Relaxed surfaces of Hg9Y2Ge4F24 (P-1)

Miller indices refer to the conventional cell with roughly a = 5.2 Å, b = 5.2 Å, c = 26.4 Å, alpha = 90.1°, beta = 90.1°, gamma = 120.0°. A slab's termination, or an adsorbate's site, needn't be the most stable one. Unless it was free, the lattice is the bulk crystal's, which may come from another functional.

A (001) slab (24 F, 4 Ge, 9 Hg and 2 Y atoms), relaxed in r2SCAN+D4:
39
Lattice="5.2042 0 0 2.5599 4.5249 0 0 0 38.8055" pbc="T T F"
Hg 1.847 0.028 7.649
Hg 4.42 1.546 7.674
Hg 1.804 3.038 7.66
F 0.833 1.344 10.186
F 3.551 3.281 10.191
F 6.433 4.44 10.191
Ge 0.164 0.007 11.1
F 1.605 0.142 12.282
F 4.535 1.194 12.278
F 2.124 3.219 12.284
Y 2.762 1.526 13.526
F 6.146 1.833 14.686
F 3.921 2.967 14.679
F 6.01 4.331 14.677
Ge 5.36 3.049 15.889
F 4.642 1.729 16.775
F 6.866 3.093 16.768
F 4.57 4.336 16.763
Hg 3.679 0.035 19.403
Hg 1.079 1.534 19.4
Hg 3.636 3.06 19.406
F 5.349 0.258 22.043
F 3.053 1.501 22.037
F 5.276 2.865 22.03
Ge 4.559 1.545 22.916
F 3.909 0.263 24.129
F 5.998 1.626 24.126
F 3.773 2.761 24.119
Y 1.952 3.068 25.279
F 2.591 1.375 26.521
F 5.384 3.4 26.528
F 3.11 4.452 26.523
Ge 1.99 0.062 27.706
F 3.485 0.154 28.615
F 1.164 1.313 28.614
F 3.882 3.25 28.62
Hg 2.91 1.556 31.145
Hg 5.498 3.048 31.131
Hg 0.308 0.041 31.156
